Relaxed structures from a DFT study of C on N's site at the I2 stacking fault on (0001) in AlN (P63mc)

They can include metastable forms and reference structures, such as a clean host or a free molecule. Learned potentials proposed many of the starting structures, and made any amorphous part.

A guest at one site (Al120CN119, charge -1), relaxed in r2SCAN:
240
Lattice="9.3213 -5.3817 0 0 10.7633 0 -1.5536 -0.8969 24.9637" pbc="T T T"
Al 0 0 -0.001
N 4.671 -2.696 1.875
N 7.759 -2.656 1.875
C 0 0.001 1.902
N 3.142 -0.008 1.875
N 6.215 0 1.873
N 1.564 2.725 1.875
N 4.651 2.686 1.875
N 7.744 2.666 1.875
N 0 5.393 1.875
N 3.108 5.382 1.873
N 6.181 5.373 1.875
N 1.579 8.048 1.875
Al 6.231 -3.597 2.463
Al 1.558 -0.899 2.474
Al 4.672 -0.903 2.468
Al 7.768 -0.884 2.468
Al 0 1.799 2.474
Al 3.091 1.785 2.463
Al 6.203 1.788 2.468
Al 1.554 4.498 2.468
Al 4.65 4.479 2.468
Al 7.764 4.483 2.474
Al 0 7.195 2.463
Al 3.119 7.17 2.468
N 6.218 -3.589 4.369
N 1.584 -0.914 4.397
N 4.67 -0.9 4.371
N 7.767 -0.887 4.371
N 0.001 1.829 4.397
N 3.104 1.793 4.369
N 6.207 1.789 4.371
N 1.555 4.495 4.371
N 4.652 4.481 4.371
N 7.738 4.468 4.397
N 0.001 7.18 4.369
N 3.115 7.171 4.371
Al 0 0.001 4.888
Al 4.665 -2.693 4.954
Al 7.768 -2.683 4.959
Al 3.114 -0.003 4.959
Al 6.215 0.001 4.959
Al 1.554 2.698 4.959
Al 4.657 2.689 4.954
Al 7.762 2.688 4.959
Al 0.001 5.387 4.954
Al 3.108 5.382 4.959
Al 6.209 5.379 4.959
Al 1.56 8.07 4.959
N 0.001 0.001 6.83
N 4.66 -2.69 6.858
N 7.762 -2.686 6.862
N 3.114 0.004 6.862
N 6.215 0.001 6.86
N 1.56 2.696 6.862
N 4.662 2.692 6.858
N 7.768 2.684 6.862
N 0.001 5.381 6.858
N 3.108 5.382 6.86
N 6.208 5.385 6.862
N 1.555 8.066 6.862
Al 6.213 -3.586 7.444
Al 1.549 -0.894 7.423
Al 4.662 -0.897 7.444
Al 7.768 -0.896 7.444
Al 0 1.789 7.423
Al 3.109 1.795 7.444
Al 6.214 1.794 7.444
Al 1.554 4.486 7.444
Al 4.661 4.485 7.444
Al 7.773 4.488 7.423
Al 0.001 7.174 7.444
Al 3.108 7.176 7.444
N 6.214 -3.587 9.345
N 1.553 -0.896 9.333
N 4.662 -0.897 9.345
N 7.769 -0.895 9.345
N 0.001 1.794 9.333
N 3.108 1.795 9.345
N 6.213 1.794 9.345
N 1.554 4.487 9.345
N 4.66 4.484 9.345
N 7.769 4.486 9.333
N 0 7.176 9.345
N 3.109 7.176 9.345
Al 4.662 -2.691 9.932
Al 7.77 -2.691 9.926
Al 0 0.001 9.921
Al 3.106 -0.001 9.926
Al 6.215 0.001 9.932
Al 1.552 2.69 9.926
Al 4.66 2.691 9.932
Al 7.768 2.694 9.926
Al 0 5.383 9.932
Al 3.108 5.382 9.932
Al 6.217 5.381 9.926
Al 1.554 8.075 9.926
N 4.662 -2.691 11.844
N 7.769 -2.691 11.84
N 0 0 11.837
N 3.107 0 11.84
N 6.215 0 11.844
N 1.553 2.691 11.84
N 4.661 2.691 11.844
N 7.768 2.692 11.84
N 0 5.383 11.844
N 3.108 5.382 11.844
N 6.215 5.381 11.84
N 1.554 8.074 11.84
Al 7.769 -4.485 12.443
Al 3.108 -1.793 12.445
Al 6.216 -1.794 12.446
Al 1.553 0.897 12.443
Al 4.66 0.897 12.446
Al 7.768 0.899 12.446
Al 0 3.588 12.445
Al 3.106 3.588 12.446
Al 6.215 3.588 12.445
Al 1.554 6.28 12.446
Al 4.662 6.278 12.446
Al 0 8.971 12.443
N 7.769 -4.484 14.353
N 3.108 -1.793 14.354
N 6.215 -1.794 14.354
N 1.554 0.897 14.353
N 4.661 0.897 14.354
N 7.768 0.898 14.355
N 0.001 3.588 14.354
N 3.107 3.588 14.354
N 6.215 3.588 14.354
N 1.554 6.28 14.354
N 4.662 6.279 14.355
N 0.001 8.97 14.353
Al 6.215 -3.587 14.961
Al 1.554 -0.896 14.96
Al 4.661 -0.897 14.961
Al 7.768 -0.896 14.961
Al 0.001 1.794 14.96
Al 3.107 1.794 14.961
Al 6.214 1.794 14.961
Al 1.554 4.485 14.961
Al 4.661 4.485 14.961
Al 7.768 4.485 14.96
Al 0.001 7.176 14.961
Al 3.108 7.176 14.961
N 6.215 -3.587 16.854
N 1.555 -0.897 16.854
N 4.661 -0.897 16.854
N 7.768 -0.897 16.854
N 0.001 1.795 16.854
N 3.108 1.794 16.854
N 6.214 1.794 16.854
N 1.554 4.485 16.854
N 4.66 4.485 16.854
N 7.768 4.485 16.854
N 0.001 7.176 16.854
N 3.107 7.176 16.854
Al 7.768 -4.484 17.453
Al 3.108 -1.794 17.454
Al 6.215 -1.793 17.455
Al 1.554 0.898 17.453
Al 4.66 0.897 17.454
Al 7.768 0.897 17.453
Al 0 3.589 17.454
Al 3.107 3.588 17.454
Al 6.214 3.588 17.453
Al 1.555 6.279 17.455
Al 4.661 6.279 17.453
Al 0.001 8.97 17.453
N 7.768 -4.483 19.343
N 3.109 -1.794 19.346
N 6.215 -1.792 19.346
N 1.555 0.898 19.343
N 4.66 0.897 19.346
N 7.768 0.896 19.343
N 0 3.589 19.346
N 3.106 3.587 19.346
N 6.213 3.587 19.343
N 1.555 6.278 19.346
N 4.66 6.279 19.343
N 0.002 8.969 19.343
Al 6.213 -3.587 19.948
Al 1.555 -0.896 19.948
Al 0.002 1.795 19.948
Al 6.215 1.793 19.948
Al 4.66 4.486 19.948
Al 7.768 4.485 19.946
Al 0 7.174 19.948
Al 4.661 -0.897 19.952
Al 7.768 -0.896 19.952
Al 3.107 1.794 19.952
Al 1.554 4.485 19.952
Al 3.108 7.176 19.952
N 6.211 -3.585 21.834
N 1.558 -0.895 21.834
N 4.661 -0.897 21.842
N 7.768 -0.896 21.842
N 0.004 1.796 21.834
N 3.107 1.794 21.842
N 6.215 1.79 21.834
N 1.554 4.485 21.842
N 4.657 4.487 21.834
N 7.768 4.485 21.83
N 0 7.172 21.834
N 3.108 7.176 21.842
Al 7.768 -4.483 22.439
Al 3.107 -1.793 22.449
Al 6.215 -1.795 22.449
Al 1.552 0.896 22.45
Al 4.662 0.898 22.449
Al 7.768 0.9 22.45
Al 0 3.587 22.449
Al 3.109 3.588 22.449
Al 6.213 3.587 22.439
Al 1.553 6.28 22.449
Al 4.663 6.278 22.45
Al 0.002 8.969 22.439
N 7.768 -4.469 24.309
N 3.11 -1.796 24.338
N 6.215 -1.79 24.338
N 1.55 0.895 24.341
N 4.658 0.896 24.338
N 7.768 0.902 24.341
N 0 3.592 24.338
N 3.105 3.586 24.338
N 6.201 3.58 24.309
N 1.557 6.278 24.338
N 4.665 6.277 24.341
N 0.014 8.962 24.309
Al 3.112 -3.59 24.944
Al 6.224 -3.59 24.948
Al 1.546 -0.904 24.948
Al 4.661 -0.897 24.944
Al -0.009 1.791 24.948
Al 3.103 1.792 24.944
Al 6.212 1.804 24.948
Al -1.553 4.49 24.944
Al 1.554 4.485 24.944
Al 4.669 4.478 24.948
Al 0.003 7.186 24.948

A guest at one site (Al120CN119, charge -1), relaxed in r2SCAN:
240
Lattice="9.3213 -5.3817 0 0 10.7633 0 -1.5536 -0.8969 24.9637" pbc="T T T"
N 4.662 -2.7 1.88
N 7.759 -2.687 1.88
N 0.003 0.002 1.877
N 3.107 -0.034 1.906
N 6.211 0.002 1.877
N 1.524 2.708 1.906
N 4.69 2.708 1.906
N 7.776 2.695 1.88
N -0.008 5.387 1.88
N 3.107 5.378 1.877
N 6.222 5.387 1.88
N 1.552 8.063 1.88
Al 3.107 1.794 2.397
Al 6.214 -3.588 2.468
Al 1.553 -0.904 2.468
Al 4.661 -0.904 2.468
Al 7.763 -0.894 2.463
Al -0.006 1.797 2.468
Al 6.22 1.797 2.468
Al 1.547 4.488 2.468
Al 4.666 4.488 2.468
Al 7.772 4.487 2.463
Al 0 7.176 2.468
Al 3.107 7.171 2.463
N 3.107 1.794 4.339
N 6.214 -3.588 4.37
N 1.547 -0.901 4.371
N 4.667 -0.901 4.371
N 7.768 -0.897 4.367
N -0.007 1.791 4.371
N 6.221 1.791 4.371
N 1.553 4.492 4.371
N 4.661 4.492 4.371
N 7.767 4.484 4.367
N 0 7.176 4.37
N 3.107 7.177 4.367
Al 3.107 0.005 4.932
Al 1.558 2.688 4.932
Al 4.656 2.688 4.932
Al 4.66 -2.691 4.953
Al 7.767 -2.69 4.953
Al -0.002 -0.001 4.953
Al 6.216 -0.001 4.953
Al 7.768 2.691 4.953
Al -0.001 5.382 4.953
Al 3.107 5.384 4.953
Al 6.215 5.382 4.953
Al 1.553 8.072 4.953
N 3.107 0.001 6.842
N 1.554 2.691 6.842
N 4.66 2.691 6.842
N 4.66 -2.692 6.854
N 7.767 -2.69 6.854
N -0.001 0 6.854
N 6.215 0 6.854
N 7.769 2.692 6.854
N -0.001 5.382 6.854
N 3.107 5.383 6.854
N 6.215 5.382 6.854
N 1.554 8.071 6.854
Al 6.214 -3.588 7.441
Al 1.555 -0.896 7.435
Al 4.659 -0.896 7.435
Al 7.767 -0.897 7.441
Al 0.002 1.795 7.435
Al 3.107 1.794 7.431
Al 6.212 1.795 7.435
Al 1.553 4.483 7.435
Al 4.66 4.483 7.435
Al 7.768 4.485 7.441
Al 0 7.176 7.441
Al 3.107 7.175 7.441
N 6.214 -3.588 9.339
N 1.554 -0.896 9.336
N 4.66 -0.897 9.336
N 7.767 -0.897 9.339
N 0.001 1.794 9.336
N 3.107 1.794 9.333
N 6.213 1.795 9.336
N 1.553 4.484 9.336
N 4.661 4.484 9.336
N 7.768 4.485 9.34
N 0 7.176 9.339
N 3.107 7.176 9.339
Al 4.66 -2.69 9.929
Al 7.768 -2.691 9.929
Al 0.001 0.001 9.928
Al 3.107 0.001 9.927
Al 6.213 0.001 9.927
Al 1.554 2.691 9.927
Al 4.66 2.691 9.927
Al 7.767 2.691 9.929
Al 0 5.381 9.929
Al 3.107 5.381 9.927
Al 6.213 5.381 9.929
Al 1.554 8.073 9.929
N 4.661 -2.69 11.838
N 7.768 -2.691 11.838
N 0 0 11.838
N 3.107 0 11.837
N 6.214 0 11.838
N 1.554 2.691 11.837
N 4.66 2.691 11.837
N 7.767 2.691 11.838
N 0 5.382 11.838
N 3.107 5.382 11.838
N 6.214 5.381 11.838
N 1.553 8.073 11.838
Al 7.767 -4.485 12.446
Al 3.107 -1.794 12.446
Al 6.214 -1.794 12.446
Al 1.553 0.897 12.446
Al 4.661 0.897 12.446
Al 7.768 0.897 12.446
Al 0 3.588 12.446
Al 3.107 3.588 12.446
Al 6.213 3.587 12.446
Al 1.554 6.279 12.446
Al 4.66 6.279 12.446
Al -0.001 8.969 12.446
N 7.767 -4.485 14.351
N 3.107 -1.794 14.351
N 6.214 -1.794 14.351
N 1.553 0.897 14.351
N 4.661 0.897 14.351
N 7.768 0.897 14.352
N 0 3.588 14.351
N 3.107 3.588 14.351
N 6.214 3.588 14.351
N 1.553 6.279 14.351
N 4.66 6.279 14.352
N -0.001 8.969 14.351
Al 6.213 -3.587 14.963
Al 1.553 -0.897 14.962
Al 4.661 -0.897 14.962
Al 7.767 -0.897 14.963
Al -0.001 1.794 14.962
Al 3.107 1.794 14.962
Al 6.214 1.794 14.963
Al 1.553 4.485 14.962
Al 4.661 4.485 14.963
Al 7.767 4.484 14.962
Al 0 7.175 14.963
Al 3.107 7.175 14.963
N 6.213 -3.587 16.854
N 1.553 -0.898 16.852
N 4.661 -0.897 16.852
N 7.766 -0.896 16.854
N -0.001 1.795 16.852
N 3.108 1.795 16.852
N 6.215 1.795 16.854
N 1.553 4.486 16.852
N 4.662 4.485 16.854
N 7.767 4.484 16.852
N 0 7.174 16.854
N 3.107 7.174 16.854
Al 7.766 -4.485 17.456
Al 3.108 -1.795 17.456
Al 6.214 -1.794 17.46
Al 1.553 0.897 17.454
Al 4.662 0.896 17.456
Al 7.768 0.897 17.46
Al 0 3.589 17.456
Al 3.107 3.589 17.456
Al 6.214 3.588 17.46
Al 1.553 6.278 17.46
Al 4.66 6.279 17.46
Al -0.002 8.969 17.456
N 7.764 -4.487 19.343
N 3.11 -1.796 19.343
N 1.553 0.897 19.338
N 4.664 0.895 19.343
N 0 3.592 19.343
N 3.107 3.592 19.343
N -0.004 8.967 19.343
N 6.214 -1.794 19.351
N 7.768 0.897 19.35
N 6.214 3.588 19.351
N 1.553 6.278 19.351
N 4.66 6.279 19.35
Al 1.553 -0.898 19.948
Al -0.002 1.795 19.948
Al 3.108 1.795 19.948
Al 6.215 -3.588 19.958
Al 4.658 -0.896 19.958
Al 7.768 -0.898 19.958
Al 6.213 1.794 19.958
Al 1.553 4.482 19.958
Al 4.66 4.484 19.958
Al 7.77 4.486 19.958
Al 0 7.177 19.958
Al 3.107 7.177 19.958
N 6.211 -3.586 21.847
N 1.553 -0.912 21.818
N 4.657 -0.895 21.849
N 7.764 -0.896 21.847
N -0.014 1.802 21.818
N 3.12 1.802 21.818
N 6.217 1.796 21.847
N 1.553 4.48 21.849
N 4.664 4.486 21.847
N 7.771 4.487 21.849
N 0 7.172 21.847
N 3.106 7.172 21.847
Al 7.775 -4.478 22.457
Al 3.097 -1.791 22.457
Al 6.21 -1.791 22.453
Al 1.553 0.897 22.471
Al 4.653 0.904 22.456
Al 7.768 0.897 22.452
Al -0.003 3.578 22.457
Al 3.109 3.578 22.457
Al 6.218 3.59 22.453
Al 1.553 6.274 22.453
Al 4.66 6.279 22.452
Al 0.01 8.972 22.456
N 7.733 -4.476 24.348
N 3.116 -1.828 24.348
N 6.204 -1.788 24.348
N 4.695 0.906 24.348
N 7.768 0.897 24.345
N -0.025 3.613 24.348
N 3.131 3.613 24.348
N 6.224 3.593 24.348
N 1.553 6.268 24.348
N 4.66 6.279 24.345
N -0.01 8.936 24.348
C 1.553 0.897 24.374
Al 6.203 -3.581 24.941
Al -1.538 -0.888 24.935
Al 1.553 -0.902 24.947
Al 4.644 -0.887 24.935
Al 7.756 -0.89 24.941
Al -0.004 1.796 24.947
Al 3.111 1.796 24.947
Al 6.225 1.8 24.941
Al 1.553 4.466 24.935
Al 4.672 4.491 24.941
Al 0 7.163 24.941
Al 3.107 7.163 24.941
